Relaxed crystal structures

CuF (Fm-3m), relaxed in r2SCAN:
{"group": "Fm-3m", "cell": {"a": 4.495}, "sites": [["Cu", "4a", 0, 0, 0], ["F", "4b", 0.5, 0.5, 0.5]]}
